Relaxed structures: Pbcn W2C(101) on P4/mmm TaRu(101)

2 cells of W2C(101) on 6 of TaRu(101), with [010] along [010]; the film is strained by +0.3% and −2.7% in the plane and +1.1% along its normal. The learned potential PET-MAD placed the film on the substrate, for up to three pairs of terminations. DFT then relaxed up to 6 Å on each side of the interface, with the rest of the substrate held and the rest of the film rigid, and the same atoms of each slab alone.

The interface (28 C, 36 Ru, 36 Ta and 56 W atoms), relaxed in r2SCAN+rVV10:
156
Lattice="6.0837 0 0 0 13.6375 0 0 0 38.4" pbc="T T F"
Ta 0.001 3.039 7.002
Ta 3.042 3.039 7.002
Ta 0.001 7.584 7.002
Ta 3.042 7.584 7.002
Ta 0.001 12.13 7.002
Ta 3.042 12.13 7.002
Ru 1.524 0.77 7.213
Ru 4.566 0.77 7.213
Ru 1.524 5.316 7.213
Ru 4.566 5.316 7.213
Ru 1.524 9.862 7.213
Ru 4.566 9.862 7.213
Ta 0 0.764 9.253
Ta 3.042 0.764 9.253
Ru 1.519 3.041 9.267
Ru 4.561 3.041 9.267
Ta 0 5.31 9.253
Ta 3.042 5.31 9.253
Ru 1.519 7.587 9.267
Ru 4.561 7.587 9.267
Ta 0 9.856 9.253
Ta 3.042 9.856 9.253
Ru 1.519 12.132 9.267
Ru 4.561 12.132 9.267
Ru 1.521 0.712 11.532
Ru 4.563 0.712 11.532
Ta 0 2.985 11.532
Ta 3.042 2.985 11.532
Ru 1.521 5.258 11.532
Ru 4.563 5.258 11.532
Ta 0 7.531 11.532
Ta 3.042 7.531 11.532
Ru 1.521 9.804 11.532
Ru 4.563 9.804 11.532
Ta 0 12.077 11.532
Ta 3.042 12.077 11.532
Ta 3.046 0.164 13.736
Ta 6.079 0.17 13.747
Ru 1.52 2.501 13.792
Ru 4.569 2.502 13.796
Ta 0.002 4.819 13.777
Ta 3.047 4.821 13.776
Ta 0 9.337 13.754
Ta 3.046 9.34 13.755
Ru 1.524 7.04 13.936
Ru 4.567 7.043 13.94
Ru 1.521 11.522 14.005
Ru 4.565 11.529 13.998
Ta 0.001 2.444 15.913
Ta 3.045 2.428 15.885
Ru 1.52 9.232 16.036
Ru 4.569 9.255 16.038
Ru 4.563 0.105 16.107
Ru 1.52 0.152 16.073
Ru 1.521 4.721 16.058
Ru 4.561 4.712 16.072
Ta 0 6.883 16.121
Ta 3.043 6.883 16.134
Ta 0.012 11.592 16.192
Ta 3.039 11.599 16.193
Ru 4.539 2.433 17.879
Ru 1.551 2.503 17.91
Ru 1.515 6.97 18.209
Ru 4.576 6.99 18.213
Ta 0.011 9.21 18.206
Ta 3.032 9.212 18.206
Ru 1.518 11.464 18.326
Ru 4.56 11.409 18.379
Ta 0.021 0.279 18.467
Ta 3.058 0.248 18.575
Ta 6.069 4.516 18.797
Ta 3.049 4.649 18.885
C 0.049 7.559 20.182
W 1.575 2.166 20.346
W 4.549 2.172 20.42
W 1.54 8.987 20.413
C 4.576 4.215 20.457
W 4.554 9.034 20.471
C 0.038 0.756 20.557
C 4.55 11.024 20.558
W 4.55 12.991 20.848
W 1.494 6.128 20.855
W 4.625 6.232 20.873
W 1.54 12.972 20.866
W 0.034 4.1 21.947
W 3.094 4.004 21.998
W 0.098 10.914 21.966
W 3.112 10.82 22.132
C 3.071 6.041 22.288
C 3.066 12.867 22.311
C 1.514 2.638 22.362
C 1.527 9.446 22.445
W 0.024 1.179 22.617
W 3.085 1.252 22.616
W 0.057 7.974 22.608
W 3.1 8.065 22.581
W 1.55 5.924 23.777
W 4.555 5.854 23.805
W 4.555 12.678 23.827
W 1.522 12.776 23.79
C 0.041 11.319 24.048
C 4.578 1.091 24.089
C 0.045 4.501 24.058
C 4.585 7.906 24.075
W 1.534 3.076 24.382
W 4.562 3.137 24.361
W 1.516 9.895 24.438
W 4.559 9.955 24.37
W 0.032 0.98 25.538
W 0.032 7.799 25.538
W 3.083 0.908 25.564
W 3.083 7.727 25.564
C 3.084 2.956 25.843
C 1.514 6.367 25.841
C 3.084 9.775 25.843
C 1.514 13.186 25.841
W 3.081 5.005 26.121
W 3.081 11.824 26.121
W 0.033 4.935 26.153
W 0.033 11.754 26.153
W 1.549 2.845 27.299
W 4.572 2.775 27.333
W 4.572 9.594 27.333
W 1.549 9.664 27.299
C 0.054 1.433 27.644
C 4.582 4.823 27.583
C 0.054 8.251 27.644
C 4.582 11.642 27.583
W 1.545 0.002 27.908
W 4.586 0.048 27.875
W 1.545 6.82 27.908
W 4.586 6.867 27.875
W 3.12 4.647 29.109
W 0.007 4.721 29.08
W 0.007 11.54 29.08
W 3.12 11.466 29.109
C 1.522 3.285 29.348
C 1.522 10.103 29.348
C 3.089 6.684 29.379
C 3.089 13.503 29.379
W 3.077 1.886 29.623
W 3.077 8.705 29.623
W 0.055 1.825 29.751
W 0.055 8.644 29.751
W 1.405 6.454 30.646
W 1.405 13.272 30.646
W 4.694 6.604 30.739
W 4.694 13.422 30.739
C 4.54 1.75 31.205
W 4.454 3.736 31.216
C 4.54 8.569 31.205
W 4.454 10.555 31.216
W 1.549 3.87 31.269
W 1.549 10.689 31.269
C 6.013 5.146 31.436
C 6.013 11.965 31.436

The strained slab of Pbcn W2C(101) alone (28 C and 56 W atoms), relaxed in r2SCAN+rVV10:
84
Lattice="6.0837 0 0 0 13.6375 0 0 0 25.6" pbc="T T F"
C 6.025 1.131 7.104
C 6.025 7.949 7.104
W 1.552 2.385 7.399
C 4.546 4.57 7.438
W 1.552 9.204 7.399
C 4.546 11.389 7.438
W 4.527 2.573 7.469
W 4.527 9.392 7.469
W 4.697 6.521 7.893
W 4.697 13.34 7.893
W 1.374 6.637 8.034
W 1.374 13.456 8.034
W 0.087 4.449 8.912
W 0.087 11.268 8.912
W 3.109 4.414 9.008
W 3.109 11.232 9.008
C 1.548 3.002 9.303
C 3.092 6.437 9.261
C 1.548 9.82 9.303
C 3.092 13.256 9.261
W 0.015 1.565 9.535
W 3.144 1.646 9.528
W 0.015 8.383 9.535
W 3.144 8.464 9.528
W 1.553 6.294 10.743
W 1.553 13.113 10.743
W 4.581 6.26 10.767
W 4.581 13.079 10.767
C 4.59 1.485 11.046
C 0.051 4.869 10.998
C 4.59 8.303 11.046
C 0.051 11.687 10.998
W 1.547 3.447 11.335
W 4.558 3.531 11.33
W 1.547 10.266 11.335
W 4.558 10.35 11.33
W 3.09 1.285 12.518
W 0.038 1.357 12.493
W 3.09 8.104 12.518
W 0.038 8.176 12.493
C 3.09 3.333 12.798
C 1.52 6.744 12.796
C 3.09 10.152 12.798
C 1.52 13.563 12.796
W 0.039 5.313 13.107
W 3.087 5.382 13.075
W 0.039 12.131 13.107
W 3.087 12.201 13.075
W 1.555 3.222 14.254
W 4.579 3.152 14.288
W 1.555 10.041 14.254
W 4.579 9.971 14.288
C 4.588 5.2 14.537
C 4.588 12.019 14.537
C 0.06 1.81 14.598
C 0.06 8.628 14.598
W 4.593 0.425 14.829
W 4.593 7.244 14.829
W 1.551 0.379 14.862
W 1.551 7.197 14.862
W 0.013 5.099 16.034
W 0.013 11.917 16.034
W 3.126 5.024 16.064
W 3.126 11.843 16.064
C 3.095 0.242 16.333
C 1.528 3.662 16.303
C 3.095 7.061 16.333
C 1.528 10.48 16.303
W 3.083 2.263 16.578
W 3.083 9.082 16.578
W 0.062 2.202 16.706
W 0.062 9.021 16.706
W 1.411 0.012 17.6
W 1.411 6.831 17.6
W 4.7 0.162 17.693
W 4.7 6.981 17.693
C 4.546 2.127 18.159
W 4.46 4.113 18.17
W 1.555 4.247 18.224
C 4.546 8.946 18.159
W 4.46 10.932 18.17
W 1.555 11.066 18.224
C 6.019 5.523 18.39
C 6.019 12.342 18.39

The interface (28 C, 36 Ru, 36 Ta and 56 W atoms), relaxed in r2SCAN+rVV10:
156
Lattice="6.0837 0 0 0 13.6375 0 0 0 38.4" pbc="T T F"
Ta 0.001 3.039 6.853
Ta 3.042 3.039 6.853
Ta 0.001 7.584 6.853
Ta 3.042 7.584 6.853
Ta 0.001 12.13 6.853
Ta 3.042 12.13 6.853
Ru 1.524 0.77 7.064
Ru 4.566 0.77 7.064
Ru 1.524 5.316 7.064
Ru 4.566 5.316 7.064
Ru 1.524 9.862 7.064
Ru 4.566 9.862 7.064
Ta 0 0.764 9.104
Ta 3.042 0.764 9.104
Ru 1.519 3.041 9.117
Ru 4.561 3.041 9.117
Ta 0 5.31 9.104
Ta 3.042 5.31 9.104
Ru 1.519 7.587 9.117
Ru 4.561 7.587 9.117
Ta 0 9.856 9.104
Ta 3.042 9.856 9.104
Ru 1.519 12.132 9.117
Ru 4.561 12.132 9.117
Ru 1.521 0.712 11.383
Ru 4.563 0.712 11.383
Ta 0 2.985 11.383
Ta 3.042 2.985 11.383
Ru 1.521 5.258 11.383
Ru 4.563 5.258 11.383
Ta 0 7.531 11.383
Ta 3.042 7.531 11.383
Ru 1.521 9.804 11.383
Ru 4.563 9.804 11.383
Ta 0 12.077 11.383
Ta 3.042 12.077 11.383
Ta 3.067 0.694 13.649
Ta 6.078 0.677 13.639
Ru 1.543 2.916 13.64
Ru 4.5 2.926 13.624
Ta 3.063 5.183 13.625
Ta 6.077 5.197 13.631
Ru 1.531 7.5 13.607
Ru 4.567 7.471 13.63
Ta 3.045 9.762 13.642
Ta 6.082 9.758 13.649
Ru 1.533 12.014 13.603
Ru 4.568 12.029 13.616
Ru 1.564 0.593 15.722
Ta 5.985 2.921 15.744
Ru 1.577 5.256 15.717
Ru 4.544 0.637 15.791
Ru 4.533 5.183 15.8
Ru 1.527 9.782 15.803
Ru 4.567 9.765 15.793
Ta 0.001 7.45 15.878
Ta 3.055 7.48 15.888
Ta 0.002 12.035 15.895
Ta 3.062 12.027 15.899
Ta 2.773 2.932 16.428
Ru 1.508 7.727 17.877
Ru 4.585 7.708 17.881
Ru 4.579 11.916 17.902
Ru 1.519 11.987 17.891
Ru 4.748 2.844 17.983
Ta 0.512 4.574 17.956
Ta 0.769 1.466 18.052
Ta 2.998 9.766 18.633
Ta 6.042 9.764 18.604
Ru 2.584 2.906 19.134
Ta 3.081 0.057 19.208
Ta 3.036 6.102 19.224
W 0.097 6.533 19.7
W 0.044 13.195 19.686
W 1.452 11.227 20.636
W 4.463 4.293 20.713
W 1.323 4.413 20.73
W 4.335 11.178 20.677
C 5.997 2.932 20.816
C 5.969 9.808 20.789
C 4.415 6.366 20.876
C 4.383 13.21 20.884
W 1.425 8.389 20.968
W 4.335 8.423 21.007
W 1.334 1.52 21.154
W 4.437 1.614 21.182
W 2.958 6.191 22.391
W 5.896 6.241 22.405
W 2.916 13.011 22.387
W 5.921 13.05 22.394
C 2.898 8.238 22.532
C 2.91 1.433 22.617
C 1.367 4.834 22.733
C 1.362 11.615 22.689
W 2.953 3.456 22.938
W 5.926 10.191 22.869
W 2.955 10.265 22.91
W 5.97 3.372 22.99
W 4.377 1.236 24.15
W 1.371 1.3 24.089
W 1.371 8.139 24.05
W 4.372 8.056 24.104
C 4.408 3.286 24.419
C 5.964 6.723 24.441
C 4.416 10.094 24.398
C 5.962 13.512 24.435
W 1.377 5.287 24.746
W 4.401 5.337 24.704
W 1.373 12.075 24.724
W 4.385 12.135 24.686
W 2.913 3.1 25.893
W 5.946 3.172 25.868
W 2.913 9.918 25.893
W 5.946 9.991 25.868
C 1.343 1.74 26.171
C 2.914 5.148 26.173
C 1.343 8.559 26.171
C 2.914 11.966 26.173
W 5.946 0.309 26.482
W 2.911 0.379 26.451
W 5.946 7.127 26.482
W 2.911 7.197 26.451
W 1.368 5.044 27.616
W 1.368 11.863 27.616
W 4.39 4.972 27.657
W 4.39 11.791 27.657
C 4.418 0.19 27.95
C 5.966 3.626 27.952
C 4.418 7.008 27.95
C 5.966 10.445 27.952
W 1.396 2.202 28.232
W 4.431 2.227 28.192
W 1.396 9.021 28.232
W 4.431 9.046 28.192
W 5.978 0.034 29.461
W 2.928 6.806 29.473
W 5.978 6.852 29.461
W 2.928 13.625 29.473
C 2.914 2.058 29.677
C 2.914 8.877 29.677
C 1.375 5.464 29.803
C 1.375 12.283 29.803
W 2.9 4.112 29.894
W 2.9 10.931 29.894
W 5.997 4.015 30.017
W 5.997 10.834 30.017
W 1.211 1.821 30.937
W 1.211 8.64 30.937
W 4.432 2.046 31.063
W 4.432 8.865 31.063
W 4.462 5.998 31.438
W 4.462 12.817 31.438
C 4.328 3.996 31.497
C 4.328 10.814 31.497
C 5.854 0.618 31.649
C 5.854 7.437 31.649

The strained slab of Pbcn W2C(101) alone (28 C and 56 W atoms), relaxed in r2SCAN+rVV10:
84
Lattice="6.0837 0 0 0 13.6375 0 0 0 25.6" pbc="T T F"
W 0.19 6.526 6.899
W 0.19 13.345 6.899
C 5.924 2.977 7.541
C 5.924 9.796 7.541
W 1.318 4.375 7.731
C 4.421 6.464 7.743
W 1.318 11.194 7.731
C 4.421 13.283 7.743
W 4.397 4.373 7.845
W 4.397 11.191 7.845
W 1.222 1.609 8.386
W 4.547 1.639 8.377
W 1.222 8.428 8.386
W 4.547 8.458 8.377
W 2.991 6.241 9.338
W 2.991 13.059 9.338
W 5.987 6.265 9.411
W 5.987 13.084 9.411
C 2.907 1.461 9.689
C 1.429 4.844 9.716
C 2.907 8.279 9.689
C 1.429 11.662 9.716
W 3.016 3.514 9.946
W 3.016 10.333 9.946
W 5.982 3.425 10.017
W 5.982 10.244 10.017
W 1.408 1.333 11.163
W 4.408 1.285 11.192
W 4.408 8.104 11.192
W 1.408 8.151 11.163
C 4.436 3.327 11.474
C 5.986 6.741 11.495
C 4.436 10.146 11.474
C 5.986 13.56 11.495
W 4.404 5.378 11.75
W 4.404 12.197 11.75
W 1.415 5.319 11.768
W 1.415 12.138 11.768
W 5.967 3.211 12.932
W 5.967 10.029 12.932
W 2.934 3.139 12.957
W 2.934 9.957 12.957
C 1.364 1.779 13.235
C 2.935 5.187 13.237
C 1.364 8.598 13.235
C 2.935 12.005 13.237
W 5.967 0.347 13.546
W 2.932 0.417 13.515
W 2.932 7.236 13.515
W 5.967 7.166 13.546
W 4.411 5.011 14.72
W 1.389 5.083 14.68
W 4.411 11.83 14.72
W 1.389 11.902 14.68
C 4.438 0.228 15.014
C 5.987 3.665 15.016
C 4.438 7.047 15.014
C 5.987 10.483 15.016
W 1.417 2.241 15.296
W 4.452 2.266 15.256
W 1.417 9.059 15.296
W 4.452 9.085 15.256
W 2.949 0.026 16.537
W 5.998 0.072 16.525
W 2.949 6.845 16.537
W 5.998 6.891 16.525
C 2.935 2.097 16.741
C 2.935 8.916 16.741
C 1.396 5.503 16.866
C 1.396 12.322 16.866
W 2.921 4.151 16.958
W 2.921 10.97 16.958
W 6.018 4.054 17.081
W 6.018 10.873 17.081
W 1.232 1.86 18.001
W 1.232 8.679 18.001
W 4.453 2.085 18.127
W 4.453 8.903 18.127
W 4.483 6.037 18.502
W 4.483 12.856 18.502
C 4.349 4.035 18.561
C 4.349 10.853 18.561
C 5.874 0.657 18.713
C 5.874 7.476 18.713

The interface (28 C, 36 Ru, 36 Ta and 56 W atoms), relaxed in r2SCAN+rVV10:
156
Lattice="6.0837 0 0 0 13.6375 0 0 0 38.4" pbc="T T F"
Ta 0.001 3.039 6.768
Ta 3.042 3.039 6.768
Ta 0.001 7.584 6.768
Ta 3.042 7.584 6.768
Ta 0.001 12.13 6.768
Ta 3.042 12.13 6.768
Ru 1.524 0.77 6.979
Ru 4.566 0.77 6.979
Ru 1.524 5.316 6.979
Ru 4.566 5.316 6.979
Ru 1.524 9.862 6.979
Ru 4.566 9.862 6.979
Ta 0 0.764 9.019
Ta 3.042 0.764 9.019
Ru 1.519 3.041 9.032
Ru 4.561 3.041 9.032
Ta 0 5.31 9.019
Ta 3.042 5.31 9.019
Ru 1.519 7.587 9.032
Ru 4.561 7.587 9.032
Ta 0 9.856 9.019
Ta 3.042 9.856 9.019
Ru 1.519 12.132 9.032
Ru 4.561 12.132 9.032
Ru 1.521 0.712 11.298
Ru 4.563 0.712 11.298
Ta 0 2.985 11.298
Ta 3.042 2.985 11.298
Ru 1.521 5.258 11.298
Ru 4.563 5.258 11.298
Ta 0 7.531 11.298
Ta 3.042 7.531 11.298
Ru 1.521 9.804 11.298
Ru 4.563 9.804 11.298
Ta 0 12.077 11.298
Ta 3.042 12.077 11.298
Ta 3.039 0.216 13.528
Ta 6.083 0.212 13.53
Ta 0 4.766 13.499
Ta 3.04 4.767 13.489
Ta 3.039 9.372 13.547
Ta 6.074 9.373 13.547
Ru 1.514 7.069 13.609
Ru 4.557 7.056 13.622
Ru 4.564 2.447 13.685
Ru 1.522 2.454 13.668
Ru 1.517 11.577 13.719
Ru 4.562 11.583 13.737
Ru 1.523 0.184 15.84
Ta 0.008 2.453 15.815
Ta 3.038 2.461 15.81
Ru 1.531 4.69 15.794
Ru 4.552 4.722 15.806
Ta 0.005 7.012 15.762
Ta 3.011 6.999 15.761
Ru 4.548 9.272 15.835
Ru 4.565 0.171 15.9
Ru 1.51 9.294 15.866
Ta 0.012 11.53 15.923
Ta 3.036 11.53 15.909
Ru 4.54 7.05 17.744
Ru 1.534 7.015 17.806
Ru 1.524 2.387 17.911
Ru 4.551 2.501 17.878
Ru 4.532 11.522 17.948
Ru 1.47 11.716 18.012
Ta 0.029 4.754 18.103
Ta 3.042 0.253 18.237
Ta 0.033 0.243 18.254
Ta 3.052 4.72 18.258
Ta 6.08 9.164 18.331
Ta 2.997 9.242 18.358
C 4.528 1.448 19.791
C 4.527 8.308 19.786
C 0.099 11.731 19.787
W 4.646 6.255 20.142
C 0.068 4.874 20.16
W 4.587 13.034 20.277
W 1.449 3.449 20.409
W 4.499 3.461 20.413
W 1.476 10.32 20.456
W 4.552 10.328 20.495
W 0.068 1.359 21.445
W 3.05 1.252 21.526
W 3.074 8.097 21.512
W 0.058 8.192 21.459
C 3.02 3.322 21.832
C 1.516 6.748 21.754
C 1.51 13.547 21.801
C 3.042 10.136 21.877
W 3.036 5.374 22.116
W 0.1 12.073 22.116
W 0.086 5.279 22.173
W 3.015 12.178 22.204
W 4.548 3.122 23.303
W 1.537 3.182 23.307
W 4.568 9.941 23.336
W 1.552 9.966 23.325
C 0.01 1.76 23.55
C 4.544 5.173 23.591
C 0.018 8.557 23.559
C 4.58 11.997 23.605
W 4.504 0.409 23.834
W 4.511 7.216 23.833
W 1.488 0.347 23.915
W 1.514 7.157 23.892
W 0.018 11.874 25.046
W 3.083 4.992 25.091
W 0.01 5.052 25.062
W 3.08 11.813 25.097
C 3.069 0.217 25.357
C 1.499 3.628 25.355
C 3.069 7.036 25.357
C 1.499 10.447 25.355
W 3.066 2.267 25.634
W 3.066 9.085 25.634
W 0.018 2.197 25.666
W 0.018 9.015 25.666
W 4.557 0.041 26.846
W 1.541 0.113 26.817
W 1.541 6.932 26.817
W 4.557 6.86 26.846
C 4.569 2.09 27.11
C 0.042 5.495 27.096
C 4.569 8.908 27.11
C 0.042 12.314 27.096
W 1.533 4.076 27.439
W 4.558 4.132 27.405
W 1.533 10.895 27.439
W 4.558 10.951 27.405
W 3.118 1.929 28.631
W 0.026 1.987 28.575
W 3.118 8.748 28.631
W 0.026 8.806 28.575
C 1.554 0.565 28.883
C 3.038 3.977 28.931
C 1.554 7.383 28.883
C 3.038 10.796 28.931
W 0.021 5.969 29.159
W 3.147 6.013 29.196
W 0.021 12.788 29.159
W 3.147 12.831 29.196
W 4.682 3.804 30.232
W 4.682 10.623 30.232
W 1.378 3.824 30.279
W 1.378 10.643 30.279
W 4.481 1.035 30.779
C 4.519 5.792 30.807
W 4.481 7.854 30.779
C 4.519 12.61 30.807
W 1.483 0.998 30.87
C 6.073 2.387 30.87
W 1.483 7.817 30.87
C 6.073 9.206 30.87
W 0.252 5.716 31.703
W 0.252 12.535 31.703

The strained slab of Pbcn W2C(101) alone (28 C and 56 W atoms), relaxed in r2SCAN+rVV10:
84
Lattice="6.0837 0 0 0 13.6375 0 0 0 25.6" pbc="T T F"
C 5.994 5.042 6.854
C 5.994 11.861 6.853
C 4.497 1.656 7.086
W 4.578 6.465 7.129
C 4.497 8.475 7.086
W 4.578 13.284 7.128
W 4.547 3.635 7.5
W 4.547 10.453 7.5
W 1.329 3.81 7.595
W 1.329 10.629 7.595
W 0.043 1.628 8.549
W 0.043 8.447 8.549
W 3.014 1.56 8.607
W 3.014 8.379 8.607
C 1.49 0.191 8.771
C 1.49 7.01 8.771
C 3.025 3.612 8.856
C 3.025 10.431 8.856
W 6.077 5.616 9.036
W 6.077 12.435 9.036
W 3.022 5.66 9.072
W 3.022 12.479 9.072
W 1.531 3.446 10.32
W 4.523 3.436 10.333
W 1.531 10.265 10.32
W 4.523 10.255 10.333
C 6.074 2.045 10.587
C 4.524 5.481 10.572
C 6.074 8.863 10.588
C 4.524 12.3 10.572
W 1.472 0.616 10.916
W 4.485 0.694 10.865
W 1.472 7.435 10.916
W 4.485 7.513 10.865
W 6.079 5.351 12.046
W 6.079 12.17 12.046
W 3.053 5.278 12.103
W 3.053 12.097 12.102
C 3.038 0.503 12.365
C 1.468 3.914 12.363
C 3.038 7.322 12.365
C 1.468 10.733 12.363
W 3.035 2.552 12.643
W 3.035 9.371 12.643
W 6.07 2.482 12.674
W 6.07 9.301 12.674
W 1.51 0.399 13.826
W 1.51 7.217 13.826
W 4.526 0.327 13.854
W 4.526 7.145 13.854
C 4.538 2.375 14.118
C 0.011 5.781 14.104
C 4.538 9.194 14.118
C 0.011 12.6 14.104
W 1.502 4.362 14.447
W 4.527 4.418 14.414
W 1.502 11.181 14.447
W 4.527 11.236 14.414
W 3.087 2.215 15.639
W 6.078 2.273 15.583
W 3.087 9.034 15.639
W 6.078 9.091 15.583
C 1.523 0.85 15.891
C 3.007 4.263 15.939
C 1.523 7.669 15.891
C 3.007 11.081 15.939
W 3.115 6.298 16.205
W 6.074 6.255 16.167
W 3.115 13.117 16.205
W 6.074 13.074 16.167
W 4.651 4.09 17.24
W 4.651 10.909 17.24
W 1.347 4.11 17.287
W 1.347 10.929 17.287
W 4.45 1.321 17.787
C 4.487 6.077 17.815
W 4.45 8.14 17.787
C 4.487 12.896 17.815
W 1.452 1.284 17.878
C 6.042 2.673 17.878
W 1.452 8.102 17.878
C 6.042 9.492 17.878
W 0.221 6.002 18.711
W 0.221 12.821 18.711
